Relaxed structures from a DFT study of the reaction Ga (adatom) + Al (top layer) → Ga (top layer) + Al (adatom) (an adatom's exchange into the top layer) on clean AlN(10-10)

They can include metastable forms and reference structures, such as a clean host or a free molecule. Learned potentials proposed many of the starting structures, and made any amorphous part.

A slab (Al48GaH16N48, net moment 1 μB), relaxed in r2SCAN+rVV10 with the first 48 atoms held:
113
Lattice="12.4152 0 0 0 9.9456 0 0 0 22.5" pbc="T T F"
H 0 4.48 6
H 3.104 4.48 6
H 6.208 4.48 6
H 9.311 4.48 6
H 0 9.453 6
H 3.104 9.453 6
H 6.208 9.453 6
H 9.311 9.453 6
H 0 2.213 6.542
H 3.104 2.213 6.542
H 6.208 2.213 6.542
H 9.311 2.213 6.542
H 0 7.186 6.542
H 3.104 7.186 6.542
H 6.208 7.186 6.542
H 9.311 7.186 6.542
Al 0 0 7.501
Al 3.104 0 7.501
Al 6.208 0 7.501
Al 9.311 0 7.501
N 0 1.898 7.501
N 3.104 1.898 7.501
N 6.208 1.898 7.501
N 9.311 1.898 7.501
Al 0 4.973 7.501
Al 3.104 4.973 7.501
Al 6.208 4.973 7.501
Al 9.311 4.973 7.501
N 0 6.871 7.501
N 3.104 6.871 7.501
N 6.208 6.871 7.501
N 9.311 6.871 7.501
Al 1.552 2.486 8.397
Al 4.656 2.486 8.397
Al 7.76 2.486 8.397
Al 10.863 2.486 8.397
N 1.552 4.385 8.397
N 4.656 4.385 8.397
N 7.76 4.385 8.397
N 10.863 4.385 8.397
Al 1.552 7.459 8.397
Al 4.656 7.459 8.397
Al 7.76 7.459 8.397
Al 10.863 7.459 8.397
N 1.552 9.357 8.397
N 4.656 9.357 8.397
N 7.76 9.357 8.397
N 10.863 9.357 8.397
N 1.552 1.875 10.181
N 4.665 1.879 10.18
N 7.76 1.876 10.173
N 10.854 1.879 10.18
Al 1.552 4.935 10.197
Al 4.657 4.931 10.197
Al 7.76 4.933 10.196
Al 10.862 4.931 10.197
N 1.552 6.85 10.179
N 4.653 6.847 10.176
N 7.76 6.845 10.173
N 10.866 6.847 10.176
Al 1.552 9.912 10.202
Al 4.656 9.92 10.194
Al 7.76 9.924 10.183
Al 10.863 9.92 10.194
Al 6.207 7.44 11.035
Al 9.312 7.44 11.035
Al 0 7.456 11.044
Al 3.104 7.456 11.044
Al 3.109 2.478 11.05
Al 6.23 2.49 11.079
Al 9.289 2.49 11.079
Al 12.41 2.478 11.05
N 0.001 4.364 11.087
N 3.103 4.364 11.087
N 6.21 4.375 11.087
N 9.309 4.375 11.087
N 3.11 9.341 11.097
N 6.221 9.326 11.087
N 9.298 9.326 11.087
N 12.409 9.341 11.097
N 6.188 1.849 12.863
N 9.331 1.849 12.863
N 0.004 1.852 12.892
N 3.1 1.852 12.892
N 0 6.826 12.877
N 3.104 6.826 12.877
N 6.204 6.835 12.871
N 9.315 6.835 12.871
Al 6.166 9.927 12.895
Al 9.354 9.927 12.895
Al 3.105 4.923 12.956
Al 6.216 4.908 12.957
Al 9.303 4.908 12.957
Al 12.414 4.923 12.956
Al 0 9.901 12.975
Al 3.103 9.901 12.975
Al 1.552 2.602 13.531
Al 4.663 2.596 13.523
Al 10.856 2.596 13.523
Al 7.76 7.49 13.538
Al 1.552 7.558 13.526
Al 4.652 7.555 13.524
Al 10.867 7.555 13.524
N 4.655 4.348 13.723
N 10.864 4.348 13.723
N 1.552 4.352 13.726
N 1.552 9.306 13.738
N 4.671 9.307 13.742
N 10.848 9.307 13.742
N 7.76 4.42 13.763
N 7.76 9.299 13.798
Ga 7.759 2.558 13.975
Al 7.759 0.338 15.415
